Relaxed structures: P63/mmc Zr(0001) on Pm-3m HoRh(111)

7 cells of Zr(0001) on 3 of HoRh(111), with [5-4-10] along [1-21]; the film is strained by −3.5% and −3.5% in the plane and +2.5% along its normal. The learned potential PET-MAD placed the film on the substrate, for up to three pairs of terminations. DFT then relaxed up to 6 Å on each side of the interface, with the rest of the substrate held and the rest of the film rigid, and the same atoms of each slab alone.

The interface (Ho18Rh18Zr35), relaxed in r2SCAN+rVV10:
71
Lattice="0 8.2652 0 -7.1578 -4.1326 0 0 0 38.4" pbc="T T F"
Ho -4.772 -0.001 7.587
Ho -2.386 4.132 7.587
Ho 0 8.264 7.587
Rh -4.774 2.752 8.649
Rh -0.002 2.752 8.649
Rh -2.388 6.884 8.649
Ho -2.386 1.374 9.554
Ho -4.772 5.507 9.554
Ho -0.001 5.507 9.554
Rh -4.772 -0.002 10.47
Rh -2.386 4.13 10.47
Rh 0 8.263 10.47
Ho -7.156 -1.379 11.535
Ho -4.77 2.753 11.535
Ho -2.384 6.886 11.535
Rh -4.774 -2.756 12.493
Rh -2.388 1.376 12.493
Rh -0.002 5.509 12.493
Ho 0 8.26 13.44
Ho -4.779 0 13.476
Ho -2.385 4.136 13.484
Rh -7.154 -1.413 14.471
Rh -2.371 -1.344 14.475
Rh -4.805 2.754 14.471
Ho -2.479 1.451 15.408
Ho -0.021 5.4 15.412
Ho -4.677 5.55 15.404
Rh -0.009 0.001 16.141
Rh -4.785 0.003 16.496
Rh -2.394 4.142 16.498
Ho -2.137 -1.215 17.434
Ho -0.017 2.457 17.434
Ho -5.033 2.909 17.441
Rh -4.467 -2.515 18.268
Rh -7.145 0.978 18.298
Rh -2.764 1.54 18.296
Zr -4.781 0.012 19.413
Zr -2.727 5.819 20.347
Zr -5.798 -2.954 20.429
Zr -1.687 0.607 20.443
Zr -3.714 2.995 20.398
Zr -0.746 3.567 20.36
Zr -6.842 2.387 20.452
Zr -6.098 -1.095 22.82
Zr -3.154 -0.592 22.794
Zr -5.066 1.699 22.833
Zr -7.141 -4.122 22.995
Zr -2.001 2.386 22.983
Zr -4.096 4.699 22.962
Zr -1.068 5.342 22.96
Zr -5.797 -2.946 25.636
Zr -4.774 0.006 25.636
Zr -1.707 0.597 25.636
Zr -6.82 2.368 25.636
Zr -3.752 2.958 25.636
Zr -0.684 3.549 25.636
Zr -2.729 5.91 25.636
Zr -7.153 -4.124 28.288
Zr -6.13 -1.172 28.288
Zr -3.062 -0.582 28.288
Zr -5.107 1.78 28.288
Zr -2.04 2.37 28.288
Zr -4.085 4.732 28.288
Zr -1.017 5.322 28.288
Zr -5.774 -2.925 30.761
Zr -4.752 0.027 30.761
Zr -1.684 0.618 30.761
Zr -6.797 2.389 30.761
Zr -3.729 2.979 30.761
Zr -0.661 3.569 30.761
Zr -2.707 5.931 30.761

The strained slab of P63/mmc Zr(0001) alone (Zr35), relaxed in r2SCAN+rVV10:
35
Lattice="0 8.2652 0 -7.1578 -4.1326 0 0 0 24" pbc="T T F"
Zr -4.795 -0.026 6.93
Zr -5.82 -2.941 7.14
Zr -1.738 0.563 7.109
Zr -6.82 2.303 7.137
Zr -3.77 2.888 7.129
Zr -0.702 3.533 7.099
Zr -2.781 5.891 7.106
Zr -6.067 -1.161 9.563
Zr -3.061 -0.611 9.57
Zr -5.047 1.695 9.582
Zr -1.957 2.337 9.598
Zr -7.115 4.098 9.59
Zr -4.048 4.669 9.599
Zr -1.012 5.289 9.6
Zr -5.78 -2.946 12.292
Zr -4.757 0.005 12.292
Zr -1.69 0.596 12.292
Zr -6.802 2.367 12.292
Zr -3.735 2.957 12.292
Zr -0.667 3.548 12.292
Zr -2.712 5.909 12.292
Zr -6.113 -1.173 14.944
Zr -3.045 -0.583 14.944
Zr -5.09 1.779 14.944
Zr -2.023 2.369 14.944
Zr -7.135 4.14 14.944
Zr -4.068 4.731 14.944
Zr -1 5.321 14.944
Zr -5.757 -2.925 17.416
Zr -4.734 0.026 17.416
Zr -1.667 0.617 17.416
Zr -6.779 2.388 17.416
Zr -3.712 2.978 17.416
Zr -0.644 3.568 17.416
Zr -2.689 5.93 17.416
